Relaxed structures: P42/mnm SnO2(100) on P63mc AlN(10-10)

1 cell of SnO2(100) on 1 of AlN(10-10), with [001] along [1-210]; the film is strained by +4.6% and −3.2% in the plane and −1.4% along its normal. The learned potential PET-MAD placed the film on the substrate, for up to three pairs of terminations. DFT then relaxed up to 6 Å on each side of the interface, with the rest of the substrate held and the rest of the film rigid, and the same atoms of each slab alone.

The strained slab of P42/mnm SnO2(100) alone (16 O and 8 Sn atoms), relaxed in r2SCAN+rVV10:
24
Lattice="3.1016 0 0 0 4.9718 0 0 0 32" pbc="T T F"
O 0.676 4.059 6.712
Sn 2.227 4.632 7.791
O 0.676 0.768 8.68
O 2.227 3.163 9.208
Sn 0.676 2.204 10.147
O 2.227 1.278 11.109
O 0.676 3.772 11.517
Sn 2.227 4.687 12.484
O 0.676 0.615 13.468
O 2.227 3.1 13.843
Sn 0.677 2.202 14.828
O 2.228 1.301 15.81
O 0.676 3.788 16.188
Sn 2.227 4.687 17.172
O 0.676 0.615 18.155
O 2.227 3.1 18.531
Sn 0.677 2.202 19.515
O 2.228 1.291 20.485
O 0.676 3.766 20.893
Sn 2.227 4.692 21.855
O 0.676 0.67 22.802
O 2.228 3.245 23.317
Sn 0.676 2.15 24.214
O 2.227 1.586 25.299
